Relaxed surfaces of SiHfTe2F16Cs12 (P4/mmm)

Miller indices refer to the conventional cell with roughly a = 8.3 Å, c = 11.8 Å. A slab's termination, or an adsorbate's site, needn't be the most stable one. Unless it was free, the lattice is the bulk crystal's, which may come from another functional.

A (100) slab (24 Cs, 32 F, 2 Hf, 2 Si and 4 Te atoms), relaxed in r2SCAN+rVV10 with the first 32 atoms held:
64
Lattice="8.3207 0 0 0 11.7534 0 0 0 33.0215" pbc="T T F"
F 2.751 5.877 12.99
F 5.57 5.877 12.99
Cs 0 0 14.4
Te 4.16 0 14.4
F 0 2.93 14.4
F 4.16 3.883 14.4
Cs 0 5.877 14.4
Hf 4.16 5.877 14.4
F 4.16 7.871 14.4
F 0 8.823 14.4
F 2.751 5.877 15.809
F 5.57 5.877 15.809
Cs 2.049 2.895 16.511
Cs 6.271 2.895 16.511
Cs 2.049 8.858 16.511
Cs 6.271 8.858 16.511
F 1.201 0 17.359
F 7.12 0 17.359
Si 0 0 18.56
Cs 4.16 0 18.56
F 0 1.698 18.56
F 4.16 2.93 18.56
Te 0 5.877 18.56
Cs 4.16 5.877 18.56
F 4.16 8.823 18.56
F 0 10.055 18.56
F 1.201 0 19.761
F 7.12 0 19.761
Cs 2.049 2.895 20.61
Cs 6.271 2.895 20.61
Cs 2.049 8.858 20.61
Cs 6.271 8.858 20.61
Cs 6.81 3.056 8.444
Cs 1.511 8.698 8.444
F 7.114 0.077 9.149
F 1.206 11.676 9.149
F 4.511 2.95 10.148
F 3.81 8.803 10.148
Cs 4.16 5.877 10.21
Si 0 0 10.331
Te 0 5.877 10.27
Cs 4.16 0 10.377
F 0.078 1.694 10.367
F 8.243 10.059 10.367
F 7.119 0.042 11.545
F 1.201 11.711 11.545
Cs 2.098 2.932 12.143
Cs 6.222 8.822 12.143
Cs 6.258 2.847 12.411
Cs 2.063 8.906 12.411
F 2.771 5.817 21.391
F 5.55 5.936 21.391
Te 4.16 0 22.496
Cs 0 0 22.595
Cs 0 5.877 22.636
F 4.332 3.892 22.721
F 3.989 7.861 22.721
Hf 4.16 5.877 22.838
F 0.343 2.883 22.852
F 7.978 8.871 22.852
F 2.727 5.6 24.2
F 5.594 6.153 24.2
Cs 2.57 2.6 24.58
Cs 5.751 9.153 24.58

A (100) slab (36 Cs, 48 F, 3 Hf, 3 Si and 6 Te atoms), relaxed in r2SCAN+rVV10 with the first 40 atoms held:
96
Lattice="8.3207 0 0 0 11.7534 0 0 0 41.3422" pbc="T T F"
F 2.751 5.877 15.809
F 5.57 5.877 15.809
Cs 2.049 2.895 16.511
Cs 6.271 2.895 16.511
Cs 2.049 8.858 16.511
Cs 6.271 8.858 16.511
F 1.201 0 17.359
F 7.12 0 17.359
Si 0 0 18.56
Cs 4.16 0 18.56
F 0 1.698 18.56
F 4.16 2.93 18.56
Te 0 5.877 18.56
Cs 4.16 5.877 18.56
F 4.16 8.823 18.56
F 0 10.055 18.56
F 1.201 0 19.761
F 7.12 0 19.761
Cs 2.049 2.895 20.61
Cs 6.271 2.895 20.61
Cs 2.049 8.858 20.61
Cs 6.271 8.858 20.61
F 2.751 5.877 21.311
F 5.57 5.877 21.311
Cs 0 0 22.72
Te 4.16 0 22.72
F 0 2.93 22.72
F 4.16 3.883 22.72
Cs 0 5.877 22.72
Hf 4.16 5.877 22.72
F 4.16 7.871 22.72
F 0 8.823 22.72
F 2.751 5.877 24.13
F 5.57 5.877 24.13
Cs 2.049 2.895 24.831
Cs 6.271 2.895 24.831
Cs 2.049 8.858 24.831
Cs 6.271 8.858 24.831
F 1.201 0 25.68
F 7.12 0 25.68
Cs 6.822 3.047 8.453
Cs 1.499 8.706 8.453
F 7.114 0.077 9.175
F 1.207 11.677 9.175
F 4.533 2.945 10.165
Cs 4.16 5.877 10.204
F 3.788 8.808 10.165
Te 0 5.877 10.27
Si 0 0 10.357
Cs 4.16 0 10.405
F 0.078 1.694 10.392
F 8.243 10.059 10.392
F 7.12 0.043 11.571
F 1.201 11.711 11.571
Cs 2.118 2.934 12.148
Cs 6.203 8.82 12.148
Cs 6.282 2.856 12.43
Cs 2.039 8.897 12.43
F 2.764 5.884 12.974
F 5.557 5.87 12.974
Cs 0 0 14.431
Te 4.16 0 14.428
F 0.082 2.943 14.389
F 4.156 3.884 14.411
Cs 0 5.877 14.413
Hf 4.16 5.877 14.4
F 4.165 7.87 14.411
F 8.239 8.81 14.389
Cs 4.16 0 26.843
Si 0 0 26.878
F 0 1.698 26.88
F 4.229 2.945 26.879
Te 0 5.877 26.915
F 4.091 8.808 26.879
F 0 10.055 26.88
Cs 4.16 5.877 26.951
F 1.201 0 28.078
F 7.12 0 28.078
Cs 2.087 2.963 28.823
Cs 6.234 8.791 28.823
Cs 6.312 2.919 29.064
Cs 2.009 8.835 29.064
F 2.779 5.805 29.778
F 5.542 5.948 29.778
Te 4.16 0 30.791
Cs 0 0 30.868
Cs 0 5.877 30.99
F 0.354 2.89 31.096
F 4.357 3.896 31.125
F 3.964 7.858 31.125
F 7.967 8.864 31.096
Hf 4.16 5.877 31.235
F 2.718 5.588 32.583
F 5.603 6.166 32.583
Cs 2.531 2.564 32.869
Cs 5.789 9.189 32.869
